Relaxed surfaces of LaBi6SbS12 (P21/m)

Miller indices refer to the conventional cell with roughly a = 16.0 Å, b = 4.0 Å, c = 15.6 Å, beta = 91.7°. A slab's termination, or an adsorbate's site, needn't be the most stable one. Unless it was free, the lattice is the bulk crystal's, which may come from another functional.

A (001) slab (12 Bi, 2 La, 24 S and 2 Sb atoms), relaxed in r2SCAN+rVV10:
40
Lattice="3.9826 0 0 0 16.0332 0 0 0 32.1545" pbc="T T F"
S 2.987 0.546 8.803
S 0.996 12.614 8.873
S 0.996 8.973 9.509
Bi 2.987 7.324 10.004
Bi 0.996 15.318 9.961
Bi 2.987 11.626 10.34
S 0.996 5.008 10.85
Bi 2.987 3.074 11.112
S 2.987 13.806 11.803
S 0.996 1.261 11.991
S 2.987 7.643 12.534
S 0.996 10.961 12.785
S 2.987 3.687 13.651
La 0.996 5.849 13.731
Bi 0.996 13.36 13.822
Sb 0.996 1.562 14.511
Bi 2.987 9.933 14.557
S 2.987 15.948 14.655
S 2.987 12.474 15.515
S 2.987 7.089 15.595
S 0.996 4.458 16.639
S 0.996 9.844 16.559
S 0.996 0.984 17.5
Bi 0.996 6.999 17.598
Sb 2.987 15.371 17.644
Bi 2.987 3.572 18.333
La 2.987 11.084 18.424
S 0.996 13.245 18.503
S 2.987 5.972 19.37
S 0.996 9.289 19.621
S 2.987 15.672 20.164
S 0.996 3.127 20.351
Bi 0.996 13.859 21.042
S 2.987 11.925 21.304
Bi 0.996 5.307 21.814
Bi 2.987 1.614 22.193
Bi 0.996 9.609 22.15
S 2.987 7.96 22.646
S 2.987 4.318 23.282
S 0.996 0.354 23.351

A (10-1) slab (12 Bi, 2 La, 24 S and 2 Sb atoms), relaxed in r2SCAN+rVV10 with the first 12 atoms held:
40
Lattice="3.9826 0 0 0 22.0554 0 0 0 26.2921" pbc="T T F"
S 0.996 6.05 11.548
S 0.996 17.059 11.509
Bi 0.996 10.417 12.101
Bi 0.996 21.495 12.091
S 2.987 8.681 12.612
S 2.987 19.689 12.618
S 0.996 14.473 13.312
S 0.996 3.474 13.483
La 2.987 16.572 13.716
Bi 2.987 5.363 14.22
S 2.987 11.543 14.447
S 2.987 0.632 14.45
S 0.996 1.99 7.731
S 0.996 12.979 7.686
Bi 2.987 0.388 8.447
Bi 2.987 11.338 8.447
S 2.987 4.795 8.679
S 2.987 15.85 8.714
S 0.996 9.413 9.628
S 0.996 20.441 9.645
Bi 0.996 14.549 9.904
Bi 0.996 3.682 9.984
Bi 2.987 18.43 10.239
Bi 2.987 7.361 10.312
S 2.987 12.287 10.788
S 2.987 1.222 10.851
S 0.996 18.086 15.242
S 0.996 7.078 15.262
Sb 0.996 1.956 15.444
Bi 0.996 13.096 15.479
S 2.987 15.116 16.331
S 2.987 4.076 16.542
Bi 2.987 9.411 16.502
Sb 2.987 20.266 16.529
Bi 0.996 16.864 17.465
S 0.996 21.501 17.539
S 0.996 10.717 17.583
La 0.996 5.909 17.726
S 2.987 18.551 18.379
S 2.987 7.57 18.591

A (310) slab (48 Bi, 8 La, 96 S and 8 Sb atoms), relaxed in r2SCAN+rVV10:
160
Lattice="15.614 0 0 -0.4618 19.9901 0 0 0 28.4984" pbc="T T F"
S 0.21 0.063 7.82
S 14.541 16.75 7.787
Bi 6.219 9.915 8.043
S 3.341 0.658 8.052
Bi 5.42 19.945 8.134
S 4.652 17.506 8.195
S 8.835 0.132 8.369
S 2.915 4.229 8.405
La 1.731 18.03 8.675
S 4.44 8.406 8.945
Bi 4.382 14.374 8.941
Bi 13.214 14.877 8.89
S 1.941 15.103 8.938
S 3.671 11.854 9.132
S 6.805 5.196 9.243
S 8.064 8.552 9.2
S 8.159 15.682 9.238
Bi 9.544 17.866 9.224
Bi 13.722 18.856 9.338
Bi 1.588 2.092 9.375
S 13.871 11.45 9.458
S 6.769 11.907 9.627
S 12.982 5.908 9.75
Sb 13.691 9.068 9.73
S 11.235 9.193 9.702
Sb 1.227 11.895 9.816
Bi 2.037 5.965 10.026
Bi 10.599 6.712 10.149
La 12.926 3.104 10.244
S 1.228 9.437 10.158
S 10.711 13.054 10.162
Bi 5.232 3.568 10.334
S 10.115 3.629 10.422
S 11.817 16.501 10.363
S 6.08 0.368 10.646
Bi 6.175 7.31 10.611
S 11.694 0.469 10.674
Bi 9.144 1.07 10.826
S 0.261 4.301 10.959
Bi 8.762 10.931 11
S -0.189 17.703 11.013
S 14.796 0.994 11.126
S 14.509 14.33 11.061
Bi 5.406 17.696 11.088
S 2.855 18.123 11.343
Bi 9.491 14.94 11.423
S 4.651 14.824 11.456
S 8.447 18.238 11.555
S 3.942 5.415 11.731
S 2.922 1.888 11.796
La 1.729 15.509 11.82
Bi 12.68 12.305 11.877
Bi 4.692 11.711 12.033
S 2.011 12.506 12.155
S 13.826 9 12.264
S 6.695 3.066 12.588
S 3.78 9.252 12.591
S 6.963 9.707 12.574
S 7.948 13.016 12.592
Sb 13.661 6.504 12.65
S 11.129 6.778 12.74
Sb 1.274 9.477 12.682
Bi 13.37 16.35 12.664
S 8.033 6.21 12.751
Bi 0.703 19.91 12.804
S 12.764 3.585 12.94
Bi 10.158 4.171 13.113
S 1.127 7.019 13.248
Bi 1.777 3.756 13.269
La 12.917 0.696 13.363
S 10.771 10.77 13.455
S 11.754 14.305 13.518
Bi 5.203 1.161 13.731
S 5.736 17.992 13.76
S 10.049 1.334 13.87
S 11.33 18.063 13.97
S -0.148 15.189 14.149
Bi 6.145 5.259 14.237
S 14.525 11.859 14.192
Bi 8.731 18.389 14.192
S 0.165 1.937 14.306
Bi 8.545 8.537 14.261
Bi 5.497 15.397 14.306
S 14.377 18.597 14.35
S 2.899 15.723 14.529
S 4.642 12.461 14.629
S 8.492 15.794 14.738
Bi 9.488 12.635 14.768
S 3.92 3.026 15.043
S 2.475 19.481 14.981
La 1.773 13.1 15.135
Bi 12.914 10.04 15.229
S 13.563 6.777 15.251
Bi 4.532 9.625 15.385
S 1.926 10.211 15.559
S 6.658 7.586 15.747
Bi 13.526 13.876 15.695
Sb 13.416 4.319 15.816
S 3.561 7.018 15.759
Sb 1.029 7.292 15.848
Bi 0.858 17.436 15.834
S 6.742 0.78 15.907
S 7.728 4.089 15.924
S 10.91 4.544 15.907
S 7.995 10.73 15.911
S 0.864 4.796 16.235
S 12.679 1.29 16.343
Bi 9.998 2.085 16.466
Bi 2.01 1.491 16.621
S 11.769 11.908 16.703
La 12.5 18.277 16.678
S 10.748 8.381 16.767
S 5.782 15.548 16.943
S 9.577 18.962 17.043
Bi 4.738 18.846 17.075
S 11.374 15.663 17.156
S -0.106 12.802 17.372
Bi 8.822 16.09 17.411
S -0.28 19.456 17.437
Bi 5.929 2.865 17.499
S 14.429 9.495 17.539
S 14.418 16.083 17.486
Bi 5.547 12.726 17.672
S 2.996 13.327 17.825
Bi 8.515 6.486 17.887
S 8.61 13.428 17.852
S 4.576 10.167 18.076
S 2.412 17.285 18.135
Bi 9.459 10.228 18.165
S 3.979 0.742 18.337
S 13.462 4.359 18.34
Bi 4.091 7.084 18.35
La 1.764 10.692 18.254
Bi 12.654 7.831 18.473
Sb 13.463 1.901 18.682
S 1.708 7.888 18.749
S 3.455 4.603 18.796
Sb 1 4.728 18.768
S 7.921 1.889 18.871
S 0.82 2.345 19.04
Bi 13.103 11.704 19.123
Bi 0.506 14.93 19.161
S 6.627 5.244 19.299
S 7.885 8.6 19.256
Bi 4.684 15.92 19.274
S 6.07 18.104 19.26
S 11.02 1.942 19.366
S 10.25 5.39 19.553
S 12.287 18.683 19.561
Bi 1.014 18.909 19.609
Bi 9.846 19.412 19.557
La 12.498 15.756 19.823
S 11.776 9.567 20.094
S 5.855 13.664 20.129
S 9.577 16.28 20.304
S 11.35 13.138 20.446
Bi 8.808 13.841 20.365
Bi 8.471 3.881 20.456
S 14.481 13.732 20.678
S -0.313 17.036 20.712

A (100) slab (12 Bi, 2 La, 24 S and 2 Sb atoms), relaxed in r2SCAN+rVV10 with the first 22 atoms held:
40
Lattice="3.9826 0 0 0 15.614 0 0 0 32.7294" pbc="T T F"
S 2.987 14.399 12.321
S 0.996 7.885 12.407
S 2.987 4.586 13.087
Bi 2.987 9.449 13.317
La 2.987 1.724 13.831
S 0.996 11.71 13.779
Bi 2.987 13.435 14.909
S 0.996 15.4 14.993
Bi 0.996 5.474 15.21
S 0.996 2.872 15.634
S 0.996 8.518 15.747
S 2.987 5.711 16.983
S 2.987 11.356 17.096
Bi 2.987 8.755 17.519
S 2.987 14.443 17.736
Bi 0.996 0.793 17.82
La 0.996 12.504 18.899
S 2.987 2.519 18.95
Bi 0.996 4.779 19.413
S 0.996 9.643 19.642
S 2.987 6.343 20.323
S 0.996 15.444 20.409
S 0.996 0.703 7.795
S 2.987 3.479 9.203
Sb 2.987 0.997 9.328
S 2.987 6.85 9.445
Bi 0.996 8.474 9.855
Bi 0.996 4.213 10.994
S 2.987 10.664 10.976
Bi 0.996 12.776 11.44
S 0.996 1.77 11.749
S 2.987 12.459 20.98
Bi 2.987 1.453 21.289
Bi 2.987 10.016 21.735
S 0.996 3.564 21.753
Bi 2.987 5.754 22.874
S 0.996 7.379 23.284
Sb 0.996 13.232 23.401
S 0.996 10.75 23.526
S 2.987 13.526 24.934

A (211) slab (48 Bi, 8 La, 96 S and 8 Sb atoms), relaxed in r2SCAN+rVV10:
160
Lattice="16.1139 0 0 1.5212 17.838 0 0 0 29.6029" pbc="T T F"
Bi 4.684 8.95 8.139
S 15.154 3.899 8.237
S 3.707 15.359 8.173
Sb 1.359 15.627 8.345
Bi 8.803 16.356 8.348
S 12.903 10.603 8.399
Bi 10.498 11.25 8.543
S 13.798 0.82 8.553
S 2.306 8.078 8.681
S 3.824 11.289 8.67
S 6.825 0.867 8.975
S 5.341 5.933 8.996
S 9.736 8.86 8.993
S 2.137 4.059 9.139
S 16.641 13.383 9.058
S 6.819 15.046 9.296
Bi 12.994 3.279 9.526
Bi 16.429 5.907 9.601
La 12.509 8.034 9.559
Bi 4.739 3.55 9.655
Bi 13.483 17.246 9.665
La 0.418 1.84 9.849
S 10.869 5.574 9.755
Bi 1.524 10.335 9.825
Bi 8.248 6.026 9.871
S 3.141 0.81 10.173
S 7.506 11.715 10.249
S 15.325 8.67 10.348
S 10.59 1.456 10.379
S 5.812 8.774 10.445
S 10.394 16.044 10.372
S 7.561 3.615 10.63
S 1.629 16.762 10.574
Bi 4.315 16.102 10.666
S 13.517 13.849 10.866
S 13.798 5.602 10.982
S 10.584 11.984 11.046
Bi 3.891 7.062 11.25
Bi 5.194 11.331 11.284
Bi 7.91 0.544 11.379
Bi 8.119 14.184 11.402
Sb 13.121 11.549 11.469
Sb 16.319 13.956 11.461
S 14.166 2.23 11.682
Bi 9.124 9.677 11.686
S 2.767 13.537 11.737
S 2.649 9.458 12.017
S 4.287 4.106 12.133
S 11.647 8.712 12.08
S 14.284 16.888 12.113
S 1.153 6.129 12.205
S 8.485 6.898 12.274
S 15.9 11.628 12.353
S 7.433 16.775 12.367
S 0.995 2.37 12.621
La 11.301 5.886 12.666
S 5.887 13.706 12.791
Bi 11.621 1.467 12.94
Bi 3.482 1.597 12.909
Bi 16.212 8.451 12.891
Bi 12.185 15.181 13.11
Bi 7.135 4.261 13.21
Bi 15.047 4.536 13.195
La 15.498 0.019 13.348
S 9.698 3.607 13.497
S 6.378 10.155 13.469
S 3.67 16.917 13.529
S 4.832 7.025 13.755
S 11.113 17.596 13.75
S 12.499 12.1 13.905
S 6.475 1.873 13.978
S 14.12 7.01 14.062
Bi 3.108 14.267 14.202
S 9.649 14.352 14.214
S 16.755 15.126 14.323
S 12.697 3.867 14.424
S 9.419 10.284 14.408
Sb 11.83 9.787 14.729
Bi 2.846 5.519 14.818
Bi 4.179 9.541 14.765
Bi 7.103 12.58 14.838
Bi 8.436 16.601 14.785
Sb 15.566 12.333 14.874
S 13.177 0.416 15.178
S 1.863 11.836 15.195
S 10.641 6.995 15.28
S 1.633 7.769 15.389
Bi 8.174 7.854 15.401
S 13.276 15.11 15.541
S 3.285 2.409 15.625
S 14.897 10.021 15.698
S 6.449 15.096 15.848
S 16.283 4.525 15.853
S 0.062 0.675 16.106
S 7.611 5.204 16.074
S 4.904 11.965 16.134
La 10.377 4.264 16.255
Bi 2.626 0.021 16.393
Bi 12.349 17.585 16.408
Bi 15.21 6.94 16.493
Bi 6.278 2.685 16.694
Bi 14.253 2.815 16.663
Bi 11.184 13.669 16.712
S 5.395 8.415 16.812
La 16.095 16.234 16.937
S 8.766 1.913 16.982
S 3.849 5.346 17.236
S 11.495 10.493 17.25
S 2.797 15.222 17.329
S 10.128 15.992 17.398
S 5.473 0.177 17.47
S 13.112 5.233 17.49
S 15.749 13.408 17.523
S 8.633 12.662 17.586
S 11.708 2.053 17.921
S 8.514 8.584 17.865
Bi 2.157 12.444 17.917
Sb 11.077 8.165 18.142
Sb 14.275 10.572 18.134
Bi 1.85 3.739 18.224
Bi 3.163 7.937 18.201
Bi 6.088 10.79 18.319
Bi 7.39 15.059 18.353
S 16.812 10.136 18.557
S 13.597 16.519 18.621
S 13.879 8.272 18.737
Bi 6.967 6.019 18.937
S 2.199 0.668 18.973
S 9.653 5.358 19.029
S 15.284 2.826 19.224
S 0.888 6.076 19.231
S 5.47 13.347 19.158
S 12.07 13.451 19.255
S 6.619 3.472 19.43
S 3.775 10.406 19.354
Bi 3.033 16.095 19.732
La 9.342 2.442 19.753
Bi 9.758 11.786 19.778
S 16.526 16.547 19.848
Bi 5.022 0.733 19.948
Bi 13.913 4.874 19.938
La 14.887 14.086 20.044
Bi 10.967 16.214 20.002
Bi 12.881 1.004 20.077
S 4.463 7.074 20.307
S 7.624 0.224 20.464
S 10.755 8.737 20.545
S 2.936 3.415 20.628
S 1.546 13.261 20.61
S 5.94 16.187 20.607
S 7.457 10.832 20.933
S 8.976 14.042 20.922
S 12.076 3.463 21.05
Bi 16.897 10.871 21.06
S 14.493 11.517 21.204
Bi 2.478 5.765 21.254
Sb 9.923 6.494 21.258
S 10.721 0.383 21.366
S 7.575 6.761 21.43
Bi 6.598 13.17 21.464

A (10-1) slab (12 Bi, 2 La, 24 S and 2 Sb atoms), relaxed in r2SCAN+rVV10 with the first 24 atoms held:
40
Lattice="3.9826 0 0 0 22.0554 0 0 0 31.8035" pbc="T T F"
La 0.996 5.483 12.404
S 2.987 7.582 12.809
S 0.996 2.367 13.503
S 0.996 13.374 13.508
Bi 2.987 0.561 14.03
Bi 2.987 11.638 14.019
S 2.987 4.997 14.612
S 2.987 16.006 14.573
S 0.996 9.749 15.345
S 0.996 20.85 15.317
Bi 2.987 7.743 15.822
Bi 0.996 14.782 15.872
Bi 2.987 18.602 15.931
Bi 0.996 3.586 15.982
S 2.987 1.579 16.459
S 2.987 12.534 16.487
S 0.996 6.332 17.192
S 0.996 17.378 17.231
Bi 0.996 10.768 17.774
Bi 0.996 21.746 17.784
S 2.987 8.962 18.301
S 2.987 20.01 18.295
S 0.996 3.746 18.994
La 2.987 5.845 19.399
S 0.996 3.346 7.899
Bi 2.987 5.108 8.747
S 2.987 0.375 8.864
Sb 0.996 1.668 9.73
S 0.996 6.864 9.814
Bi 2.987 9.028 10.71
S 2.987 3.933 10.982
S 0.996 10.561 11.541
S 2.987 0.768 20.262
S 0.996 7.395 20.822
Bi 0.996 2.301 21.093
S 2.987 4.464 21.989
Sb 2.987 9.661 22.074
S 0.996 10.954 22.939
Bi 0.996 6.221 23.056
S 2.987 7.982 23.905

A (312) slab (48 Bi, 8 La, 96 S and 8 Sb atoms), relaxed in r2SCAN+rVV10 with the first 60 atoms held:
160
Lattice="17.5284 0 0 5.018 19.3555 0 0 0 27.912" pbc="T T F"
Bi 14.23 17.763 11.846
S 10.046 5.771 11.946
S 8.945 18.715 11.935
Sb 11.571 8.408 11.972
S 11.788 16.273 12.032
S 2.895 4.697 12.213
S 7.36 0.748 12.29
La 9.288 2.943 12.264
S 4.745 11.201 12.358
Bi 8.87 15.471 12.391
Bi 18.125 3.348 12.583
S 4.721 7.617 12.616
La 17.707 15.876 12.71
S 19.635 18.071 12.684
S 6.572 14.122 12.761
S 15.206 2.546 12.942
S 0.521 0.104 13.04
Sb 15.424 10.41 13.002
S 16.949 13.048 13.028
Bi 12.765 1.055 13.128
Bi 2.226 7.081 13.415
S 20.256 14.531 13.37
Bi 4.424 17.058 13.426
S 17.076 5.59 13.456
S 14.365 8.095 13.481
Bi 19.219 11.929 13.669
S 13.279 13.385 13.695
S 10.11 0.492 13.81
S 17.635 9.572 13.797
Bi 14.257 4.812 13.892
Bi 10.928 12.017 14.02
S 7.55 7.257 14.115
S 15.075 16.338 14.102
S 11.906 3.444 14.217
Bi 5.966 4.9 14.243
S 10.82 8.735 14.431
S 4.929 2.298 14.542
Bi 5.431 9.749 14.497
S 8.109 11.239 14.456
Bi 8.251 19.128 14.486
Bi 12.42 15.774 14.784
S 8.236 3.781 14.884
Sb 9.761 6.419 14.91
S 7.135 16.726 14.872
S 9.979 14.283 14.97
La 7.478 0.954 15.202
S 1.085 2.708 15.151
S 10.568 18.114 15.228
S 2.936 9.212 15.296
Bi 7.06 13.482 15.329
Bi 16.315 1.358 15.521
S 2.911 5.628 15.554
La 15.897 13.886 15.648
S 17.825 16.082 15.622
S 4.762 12.132 15.699
S 13.397 0.557 15.88
Sb 13.614 8.421 15.94
S 15.139 11.059 15.966
S 21.258 17.47 15.977
Bi 15.973 18.422 16.066
S 17.056 17.438 7.848
S 13.732 0.987 8.242
S 11.016 11.317 8.302
Bi 14.883 16.155 8.318
Bi 9.721 8.973 8.581
S 11.79 15.242 8.626
S 8.65 6.274 8.718
Bi 6.939 3.802 8.938
S 11.91 7.75 8.95
S 14.314 12.724 8.913
Bi 9.143 13.797 8.927
Bi 11.35 0.444 8.971
S 5.667 1.501 8.992
Sb 13.244 10.565 9.093
S 13.64 18.256 9.127
S 4.666 6.542 9.151
S 6.679 12.934 9.223
S 9.279 2.869 9.309
La 11.173 5.09 9.584
S 16.503 0.69 9.748
Bi 2.452 5.352 9.711
S 6.602 9.353 9.778
S 8.464 16.175 9.832
Bi 10.986 17.399 9.78
La 19.553 17.886 9.772
S 16.987 4.48 9.92
S 18.791 15.066 10.089
Bi 14.919 2.719 10.168
S 2.268 2.126 10.403
Bi 4.168 8.814 10.373
S 18.879 7.515 10.509
Sb 17.179 12.314 10.475
S 4.526 16.562 10.493
S 16.123 10.044 10.629
Bi 6.351 19.143 10.602
Bi 12.83 13.923 10.827
S 15.168 15.37 10.801
S 11.895 2.459 10.939
Bi 21.081 14.201 10.902
S 19.411 11.509 11.01
Bi 7.733 6.994 11.114
Bi 16.278 6.622 11.16
S 9.375 9.273 11.184
S 16.921 18.377 11.19
S 13.753 5.412 11.334
Bi 7.11 11.586 11.332
Bi 4.883 1.778 11.412
S 9.886 13.241 11.371
S 6.746 4.27 11.502
S 12.62 10.711 11.551
S 12.565 6.118 16.361
S 18.439 12.559 16.41
S 15.299 3.589 16.541
Bi 20.302 15.051 16.501
Bi 18.075 5.244 16.58
S 11.432 11.418 16.578
S 15.81 7.557 16.728
S 13.282 17.808 16.722
Bi 17.452 9.836 16.798
Bi 8.907 10.208 16.752
S 5.774 5.32 16.902
Bi 4.104 2.629 17.01
S 13.29 14.371 16.973
S 10.017 1.46 17.111
Bi 12.355 2.906 17.085
S 9.062 6.785 17.283
Bi 6.323 17.042 17.31
S 3.131 0.267 17.419
Sb 8.006 4.516 17.437
S 6.306 9.315 17.403
Bi 3.489 8.015 17.539
S 5.389 14.704 17.509
Bi 10.266 14.11 17.744
S 6.394 1.763 17.823
S 8.198 12.349 17.992
S 16.721 0.654 18.08
S 18.583 7.476 18.134
La 10.65 18.299 18.14
Bi 19.217 18.786 18.132
Bi 5.204 11.477 18.201
S 8.682 16.14 18.164
La 14.012 11.739 18.328
S 15.906 13.961 18.603
S 18.506 3.896 18.689
Sb 11.941 6.264 18.819
S 2.99 10.287 18.761
S 16.563 17.929 18.785
S 19.518 15.329 18.92
Bi 13.835 16.386 18.941
Bi 16.042 3.033 18.985
S 10.871 4.105 18.999
S 13.275 9.079 18.962
Bi 18.246 13.028 18.974
S 16.535 10.556 19.194
S 13.395 1.587 19.286
Bi 15.464 7.857 19.331
Bi 10.302 0.675 19.594
S 14.169 5.513 19.61
S 11.453 15.843 19.67
S 13.147 18.747 20.064

A (31-1) slab (48 Bi, 8 La, 96 S and 8 Sb atoms), relaxed in r2SCAN+rVV10:
160
Lattice="16.1139 0 0 -3.4005 19.7041 0 0 0 27.9721" pbc="T T F"
S 13.839 2.366 7.932
S 4.341 12.332 7.856
Bi 8.48 2.889 8.158
Bi -0.806 12.617 8.305
Bi 7.42 12.935 8.305
Sb 1.055 3.111 8.374
S 1.217 5.623 8.368
Bi 12.526 4.617 8.479
Bi 2.834 14.599 8.527
S 7.666 15.463 8.54
S 9.943 12.675 8.778
S 3.356 2.909 8.879
S 6.341 3.986 8.961
S 13.682 6.998 9.044
S 9.842 4.853 9.142
S 12.971 13.668 9.097
S 0.18 14.944 9.105
S 6.913 7.419 9.233
La 0.115 8.319 9.174
S 3.884 16.837 9.233
S 10.584 9.064 9.264
S -2.884 17.092 9.305
Bi 7.196 18.531 9.324
S 14.205 10.448 9.417
S 0.772 18.879 9.371
S 1.14 11.134 9.542
S 7.904 0.798 9.552
La 10.47 15.405 9.615
Bi 3.551 5.636 9.741
S 10.974 1.385 9.756
S 9.701 18.205 9.769
S 2.921 8.304 9.869
Bi 3.853 11.356 10.146
Sb 13.461 1.587 10.23
Bi 11.711 11.248 10.414
Bi 5.534 1.409 10.582
Bi 8.016 9.273 10.59
Bi -1.758 19.084 10.564
S 0.195 2.685 10.712
S 6.599 12.375 10.69
Bi 7.558 5.483 10.812
Bi 11.649 7.401 10.871
Bi -1.966 15.236 10.943
Bi 1.878 17.192 10.936
S 13.02 4.035 10.955
S 3.347 13.829 10.99
Bi 6.34 15.044 11.212
Sb -0.209 5.081 11.3
S 6.608 17.953 11.766
S 2.239 5.224 11.966
S 0.084 8.148 11.955
La -0.568 11.036 12.047
S 8.813 15.005 11.956
S 5.257 6.125 12.25
S 9.083 7.634 12.291
S 12.725 9.291 12.305
S 11.741 15.91 12.265
S 2.918 19.175 12.334
Bi 9.558 1.16 12.351
S 5.888 9.549 12.434
S -0.788 17.518 12.36
S 3.165 1.402 12.538
S 6.814 2.92 12.548
S 9.605 11.257 12.476
S 12.204 19.389 12.479
Bi 2.783 8.031 12.598
S 13.197 12.749 12.576
La 9.465 17.781 12.731
S 9.856 3.801 12.9
S 0.065 13.698 12.905
S 2.251 10.714 13.024
S 12.083 0.921 13.121
Bi 2.539 13.71 13.622
Sb 12.166 3.789 13.734
S -0.766 4.879 13.684
S 5.515 14.66 13.747
Bi 4.651 3.658 13.81
Bi 6.948 11.564 13.843
Bi 10.843 13.466 13.777
Bi 0.601 1.73 13.865
Bi 10.592 9.495 14.107
Bi 0.843 19.366 14.129
Sb -0.973 7.437 14.238
Bi 6.541 7.567 14.162
S 2.277 16.269 14.225
Bi 13.063 17.464 14.195
S 11.958 6.346 14.288
Bi 5.253 17.219 14.35
S 8.941 0.512 14.948
S -0.891 10.304 14.851
S 1.336 7.424 15.073
S 7.727 17.232 15.067
La -1.674 13.149 15.241
Bi 8.409 3.194 15.375
S 4.378 8.305 15.424
S 8.027 9.823 15.434
S 10.708 18.181 15.396
S 5.304 1.677 15.538
S 11.702 11.54 15.494
S -1.813 19.673 15.496
Bi 1.634 10.066 15.621
S 4.874 11.755 15.638
S 8.58 13.412 15.612
S 14.582 1.935 15.667
S 2.109 3.591 15.681
S 5.935 5.1 15.723
S 12.165 15.02 15.707
La 11.76 0.189 15.925
S 11.109 3.077 16.017
S 8.953 6.001 16.006
S -1.022 15.924 16.016
S 1.184 12.976 16.206
Sb 11.402 6.144 16.672
Bi 1.452 15.885 16.76
S 14.286 7.19 17.017
Bi 5.914 13.737 17.036
Bi 9.758 15.694 17.029
S 4.445 17.1 16.982
Bi -0.457 3.824 17.101
Bi 3.634 5.742 17.16
S 10.997 8.54 17.26
S 1.193 18.554 17.283
Bi 3.177 1.953 17.383
Bi 5.659 9.816 17.39
Bi 9.55 11.845 17.408
Bi 12.194 19.681 17.558
Sb 13.846 9.639 17.742
Bi 3.939 19.574 17.826
S 8.271 2.922 18.103
Bi 7.642 5.59 18.232
S 0.218 9.841 18.216
S -1.909 12.724 18.203
S 10.052 0.092 18.43
S 3.288 10.427 18.42
La -2.678 15.525 18.357
S 13.102 0.778 18.555
S 7.019 12.051 18.601
Bi 0.596 12.399 18.648
S 0.608 2.162 18.708
S 4.279 3.806 18.739
S 10.676 13.838 18.668
S 3.908 14.092 18.739
La 11.077 2.907 18.798
S 1.351 6.372 18.83
S 13.624 4.227 18.928
S 7.612 15.986 18.867
S 10.935 17.261 18.875
S 4.851 7.24 19.011
S 7.836 8.317 19.093
S -2.151 18.254 19.195
S 0.126 15.467 19.433
Bi 4.958 16.33 19.446
Bi 14.78 6.608 19.493
S 9.975 5.603 19.605
Sb 10.137 8.114 19.598
Bi 0.372 17.995 19.667
Bi 8.598 18.313 19.668
Bi 2.713 8.336 19.814
S 13.467 8.859 20.04
S 3.451 18.597 20.116

A (210) slab (36 Bi, 6 La, 72 S and 6 Sb atoms), relaxed in r2SCAN+rVV10 with the first 48 atoms held:
120
Lattice="15.614 0 0 -0.4618 17.8968 0 0 0 25.821" pbc="T T F"
S 14.904 5.302 10.846
S 12.172 0.872 10.868
S 4.063 9.791 10.853
S 6.851 14.286 10.864
S 0.248 1.96 11.409
S 2.98 6.389 11.386
S 7.84 10.872 11.391
S 10.627 15.368 11.401
Bi 5.936 2.154 11.505
Sb 13.497 11.135 11.521
S 11.016 11.358 11.632
S 3.334 2.533 11.694
S 8.98 2.634 11.744
S 1.02 11.66 11.782
S 6.805 7.618 11.997
S 14.399 16.577 12.002
S 12.801 8.28 12.326
S 4.586 17.263 12.344
Bi 9.449 17.469 12.446
Bi 1.915 8.547 12.459
Bi 10.253 8.788 12.579
Bi 8.636 13.397 12.645
La 2.186 0.032 12.674
Bi 1.255 4.491 12.667
La 12.966 5.457 13.147
Bi 13.897 0.998 13.154
Bi 6.054 9.989 13.176
Bi 4.437 14.598 13.242
Bi 5.241 5.917 13.375
Bi 12.775 14.839 13.362
S 10.105 6.122 13.477
S 1.889 15.106 13.495
S 0.291 6.809 13.819
S 7.885 15.768 13.824
S 13.671 11.726 14.039
S 6.172 2.855 14.077
S 11.818 2.956 14.127
S 3.675 12.028 14.189
Bi 9.217 3.335 14.316
Sb 1.193 12.251 14.3
S 14.904 3.529 14.412
S 4.063 8.018 14.42
S 6.851 12.514 14.43
S 11.71 16.997 14.435
S 0.248 0.187 14.975
S 2.98 4.617 14.953
S 7.84 9.1 14.957
S 10.627 13.595 14.968
S 2.981 8.092 7.709
S 0.292 3.784 7.811
S 10.62 17.039 7.833
S 8.072 12.625 7.93
S 3.405 4.421 8.025
Bi 5.997 3.721 8.134
S 8.858 3.783 8.21
Sb 13.458 12.677 8.217
S 11.053 13.253 8.195
S 14.919 0.589 8.303
S 6.772 9.444 8.3
S 0.888 12.769 8.383
S 12.784 10.296 8.583
S 5.154 1.359 8.679
Bi 1.682 6.107 8.936
Bi 10.105 1.183 9.128
La 2.219 1.952 9.052
Bi 2.049 10.118 9.073
Bi 9.104 15.052 9.132
Bi 10.099 10.838 9.151
Bi 14.199 2.937 9.47
Bi 6.264 11.815 9.472
Bi 5.354 7.867 9.616
Bi 12.959 16.864 9.576
La 12.973 7.439 9.728
S 1.906 17.044 9.83
S 10.241 8.073 9.899
Bi 4.356 16.376 9.922
S 0.263 8.597 10.227
S 7.901 17.497 10.231
S 11.827 4.913 10.406
Bi 9.188 4.973 10.434
S 6.141 4.615 10.545
Sb 1.104 13.877 10.5
S 3.652 13.87 10.524
S 13.662 13.461 10.583
S 1.028 9.925 15.238
S 9.011 0.874 15.276
S 11.038 9.516 15.297
Sb 13.587 9.509 15.321
Bi 5.964 0.516 15.387
S 3.325 0.576 15.415
S 6.79 5.889 15.59
S 14.427 14.789 15.594
Bi 10.335 7.009 15.899
S 4.45 15.313 15.922
S 12.785 6.342 15.991
La 1.717 15.946 16.093
Bi 1.731 6.522 16.245
Bi 9.337 15.519 16.205
Bi 8.426 11.571 16.349
Bi 0.953 2.552 16.351
Bi 5.048 4.306 16.693
Bi 5.587 8.333 16.689
Bi 4.591 12.548 16.67
Bi 12.642 13.268 16.748
La 12.934 3.537 16.769
Bi 13.009 17.279 16.885
S 9.998 4.13 17.142
S 1.907 13.09 17.238
S 13.803 10.617 17.438
S 0.233 4.9 17.518
S 7.918 13.942 17.521
S 6.295 1.707 17.611
S 3.638 10.133 17.626
Sb 1.232 10.709 17.604
Bi 9.156 1.768 17.687
S 11.747 1.068 17.796
S 6.619 10.761 17.891
S 14.86 1.705 18.01
S 4.07 6.346 17.988
S 11.709 15.294 18.112
